Relaxed structures: P63/mmc Nb2AlC(0001) on F-43m GaP(110)

10 cells of Nb2AlC(0001) on 4 of GaP(110), with [1-100] along [001]; the film is strained by +1.3% and −0.7% in the plane and −0.1% along its normal. The learned potential PET-MAD placed the film on the substrate, for up to three pairs of terminations. DFT then relaxed up to 6 Å on each side of the interface, with the rest of the substrate held and the rest of the film rigid, and the same atoms of each slab alone.

The interface (20 Al, 20 C, 40 Ga, 40 Nb and 40 P atoms), relaxed in r2SCAN+rVV10:
160
Lattice="0 5.4344 0 -15.3709 0 0 0 0 44.8" pbc="T T F"
P -11.534 1.202 6.762
P -7.692 1.202 6.762
P -3.849 1.202 6.762
P -0.006 1.202 6.762
Ga -13.455 2.338 7.362
Ga -9.613 2.338 7.362
Ga -5.77 2.338 7.362
Ga -1.927 2.338 7.362
Ga -11.529 0.001 8.812
Ga -7.686 0.001 8.812
Ga -3.843 0.001 8.812
Ga -0.001 0.001 8.812
P -13.452 4.078 8.898
P -9.609 4.078 8.898
P -5.766 4.078 8.898
P -1.924 4.078 8.898
P -11.529 1.336 10.789
P -7.686 1.336 10.789
P -3.843 1.336 10.789
P -0.001 1.336 10.789
Ga -13.448 2.704 10.826
Ga -9.606 2.704 10.826
Ga -5.763 2.704 10.826
Ga -1.92 2.704 10.826
Ga -11.528 0 12.725
Ga -7.685 0 12.725
Ga -3.843 0 12.725
Ga 0 0 12.725
P -13.45 4.076 12.725
P -9.607 4.076 12.725
P -5.764 4.076 12.725
P -1.921 4.076 12.725
P -11.528 1.359 14.646
P -7.685 1.359 14.646
P -3.843 1.359 14.646
P 0 1.359 14.646
Ga -13.45 2.717 14.646
Ga -9.607 2.717 14.646
Ga -5.764 2.717 14.646
Ga -1.921 2.717 14.646
Ga -11.528 0 16.568
Ga -7.685 0 16.568
Ga -3.843 0 16.568
Ga 0 0 16.568
P -13.45 4.076 16.568
P -9.607 4.076 16.568
P -5.764 4.076 16.568
P -1.921 4.076 16.568
P -11.528 1.359 18.489
P -7.685 1.359 18.489
P -3.843 1.359 18.489
P 0 1.359 18.489
Ga -13.45 2.717 18.489
Ga -9.607 2.717 18.489
Ga -5.764 2.717 18.489
Ga -1.921 2.717 18.489
Ga 0 5.344 20.326
Ga -7.685 0.012 20.387
P -13.437 4.047 20.433
P -1.933 4.047 20.432
P -9.607 4.107 20.412
P -5.763 4.107 20.411
Ga -11.526 5.432 20.398
Ga -3.844 5.432 20.398
P 0 1.193 22.23
P -7.684 1.514 22.188
P -11.505 1.401 22.278
P -3.864 1.399 22.279
Ga -13.512 2.629 22.321
Ga -1.859 2.628 22.32
Ga -9.618 2.855 22.407
Ga -5.75 2.854 22.405
Ga -7.675 0.61 24.251
Ga -0.002 0.272 24.366
Ga -11.603 0.611 24.432
Ga -3.757 0.606 24.433
P -13.666 3.176 24.611
P -1.709 3.175 24.61
P -9.498 3.91 24.552
P -5.875 3.908 24.55
Nb -0.004 2.194 26.389
Nb -7.69 4.772 26.407
Nb -9.245 2.147 26.464
Nb -6.133 2.147 26.464
Nb -12.32 2.167 26.515
Nb -3.057 2.168 26.514
Nb -13.801 4.846 26.457
Nb -1.577 4.846 26.456
Nb -10.716 4.855 26.567
Nb -4.662 4.856 26.567
C -7.689 1.208 27.675
C -13.828 1.26 27.69
C -1.55 1.26 27.69
C -12.291 3.962 27.742
C -3.088 3.963 27.741
C -0.004 3.972 27.681
C -10.762 1.233 27.754
C -4.616 1.234 27.753
C -9.209 3.898 27.757
C -6.17 3.899 27.757
Nb -0.004 0.359 28.921
Nb -12.314 0.329 28.975
Nb -9.207 0.304 28.962
Nb -6.171 0.304 28.961
Nb -3.064 0.329 28.974
Nb -10.771 3.018 28.993
Nb -7.689 3.002 28.968
Nb -4.607 3.019 28.992
Nb -13.856 3.059 28.962
Nb -1.522 3.06 28.962
Al -12.3 2.114 31.201
Al -9.226 2.114 31.201
Al -6.152 2.114 31.201
Al -3.078 2.114 31.201
Al -0.004 2.114 31.201
Al -13.837 4.831 31.201
Al -10.763 4.831 31.201
Al -7.689 4.831 31.201
Al -4.615 4.831 31.201
Al -1.541 4.831 31.201
Nb -12.3 0.308 33.43
Nb -9.226 0.308 33.43
Nb -6.152 0.308 33.43
Nb -3.078 0.308 33.43
Nb -0.004 0.308 33.43
Nb -13.838 3.025 33.43
Nb -10.763 3.025 33.43
Nb -7.689 3.025 33.43
Nb -4.615 3.025 33.43
Nb -1.541 3.025 33.43
C -13.839 1.217 34.678
C -10.765 1.217 34.678
C -7.69 1.217 34.678
C -4.616 1.217 34.678
C -1.542 1.217 34.678
C -12.302 3.935 34.678
C -9.227 3.935 34.678
C -6.153 3.935 34.678
C -3.079 3.935 34.678
C -0.005 3.935 34.678
Nb -12.302 2.124 35.911
Nb -9.227 2.124 35.911
Nb -6.153 2.124 35.911
Nb -3.079 2.124 35.911
Nb -0.005 2.124 35.911
Nb -13.839 4.841 35.911
Nb -10.765 4.841 35.911
Nb -7.69 4.841 35.911
Nb -4.616 4.841 35.911
Nb -1.542 4.841 35.911
Al -12.296 0.321 38.121
Al -9.222 0.321 38.121
Al -6.147 0.321 38.121
Al -3.073 0.321 38.121
Al 0.001 0.321 38.121
Al -13.833 3.038 38.121
Al -10.759 3.038 38.121
Al -7.684 3.038 38.121
Al -4.61 3.038 38.121
Al -1.536 3.038 38.121

The strained slab of P63/mmc Nb2AlC(0001) alone (20 Al, 20 C and 40 Nb atoms), relaxed in r2SCAN+rVV10:
80
Lattice="0 5.4344 0 -15.3709 0 0 0 0 25.6" pbc="T T F"
Nb -12.301 2.148 6.977
Nb -9.226 2.148 6.978
Nb -6.152 2.148 6.978
Nb -3.078 2.148 6.978
Nb -0.004 2.148 6.978
Nb -13.838 4.865 6.978
Nb -10.764 4.865 6.978
Nb -7.689 4.866 6.978
Nb -4.615 4.866 6.978
Nb -1.541 4.866 6.978
C -13.838 1.24 8.152
C -10.764 1.24 8.152
C -7.689 1.24 8.152
C -4.615 1.24 8.152
C -1.541 1.24 8.152
C -12.301 3.957 8.152
C -9.227 3.957 8.152
C -6.152 3.957 8.152
C -3.078 3.957 8.152
C -0.004 3.957 8.152
Nb -12.301 0.334 9.416
Nb -9.226 0.334 9.416
Nb -6.152 0.334 9.416
Nb -3.078 0.334 9.416
Nb -0.004 0.334 9.416
Nb -13.838 3.051 9.416
Nb -10.764 3.051 9.416
Nb -7.689 3.051 9.416
Nb -4.615 3.051 9.416
Nb -1.541 3.051 9.416
Al -12.3 2.13 11.663
Al -9.226 2.13 11.663
Al -6.152 2.13 11.663
Al -3.078 2.13 11.663
Al -0.004 2.13 11.663
Al -13.837 4.847 11.663
Al -10.763 4.847 11.663
Al -7.689 4.847 11.663
Al -4.615 4.847 11.663
Al -1.54 4.847 11.663
Nb -12.3 0.324 13.892
Nb -9.226 0.324 13.892
Nb -6.152 0.324 13.892
Nb -3.078 0.324 13.892
Nb -0.004 0.324 13.892
Nb -13.837 3.041 13.892
Nb -10.763 3.041 13.892
Nb -7.689 3.041 13.892
Nb -4.615 3.041 13.892
Nb -1.541 3.041 13.892
C -13.839 1.234 15.14
C -10.764 1.234 15.14
C -7.69 1.234 15.14
C -4.616 1.234 15.14
C -1.542 1.234 15.14
C -12.302 3.951 15.14
C -9.227 3.951 15.14
C -6.153 3.951 15.14
C -3.079 3.951 15.14
C -0.005 3.951 15.14
Nb -12.302 2.14 16.373
Nb -9.227 2.14 16.373
Nb -6.153 2.14 16.373
Nb -3.079 2.14 16.373
Nb -0.005 2.14 16.373
Nb -13.839 4.858 16.373
Nb -10.764 4.858 16.373
Nb -7.69 4.858 16.373
Nb -4.616 4.858 16.373
Nb -1.542 4.858 16.373
Al -12.296 0.337 18.583
Al -9.221 0.337 18.583
Al -6.147 0.337 18.583
Al -3.073 0.337 18.583
Al 0.001 0.337 18.583
Al -13.833 3.054 18.583
Al -10.758 3.054 18.583
Al -7.684 3.054 18.583
Al -4.61 3.054 18.583
Al -1.536 3.054 18.583
